Relaxed structures from a DFT study of gaseous GeCl2(OH2); name: aquadichlorogermanium

They can include metastable forms and fragments. An ion may have rearranged or come apart. Learned potentials proposed many of the starting structures.

The neutral form of GeCl2(OH2) (2 Cl, 1 Ge, 2 H and 1 O atoms, singlet), relaxed in ωB97X-D3(BJ):
6
pbc="F F F"
Ge -0.876 -0.802 0.797
Cl -1.689 -0.488 -1.253
Cl -0.841 1.318 1.48
O 1.149 -0.337 -0.134
H 1.324 0.561 0.184
H 0.932 -0.251 -1.074

The cation of GeCl2(OH2) (2 Cl, 1 Ge, 2 H and 1 O atoms, charge +1, doublet), relaxed in ωB97X-D3(BJ):
6
pbc="F F F"
Ge -0.802 -0.544 0.601
Cl -1.956 -0.71 -1.139
Cl -1.048 1.171 1.777
O 0.941 -0.04 -0.268
H 1.634 0.486 0.163
H 1.231 -0.364 -1.135

The anion of GeCl2(OH2) (2 Cl, 1 Ge, 2 H and 1 O atoms, charge -1, doublet), relaxed in ωB97X-D3(BJ):
6
pbc="F F F"
Ge -2.327 0.103 0.245
Cl -1.098 -0.128 -1.714
Cl -0.701 1.206 1.485
O 1.754 -0.547 0.01
H 1.1 -0.597 -0.701
H 1.273 -0.036 0.676

The neutral form of GeCl(OH2) (1 Cl, 1 Ge, 2 H and 1 O atoms, doublet), relaxed in ωB97X-D3(BJ):
5
pbc="F F F"
Ge 0.19 0.043 -1.623
Cl -1.076 -1.601 -0.782
O 0.607 0.531 0.572
H 0.068 1.281 0.853
H 0.211 -0.254 0.98

The cation of GeCl(OH2) (1 Cl, 1 Ge, 2 H and 1 O atoms, charge +1, singlet), relaxed in ωB97X-D3(BJ):
5
pbc="F F F"
Ge -0.105 -0.032 -1.523
Cl -0.927 -1.846 -0.852
O 0.28 0.537 0.439
H 0.697 1.36 0.734
H 0.055 -0.019 1.202

The anion of GeCl(OH2) (1 Cl, 1 Ge, 2 H and 1 O atoms, charge -1, triplet), relaxed in ωB97X-D3(BJ):
5
pbc="F F F"
Ge 0.921 -1.969 -0.265
Cl -1.318 -1.443 0.238
O 0.125 1.549 0.025
H -0.59 0.912 0.167
H 0.863 0.952 -0.165
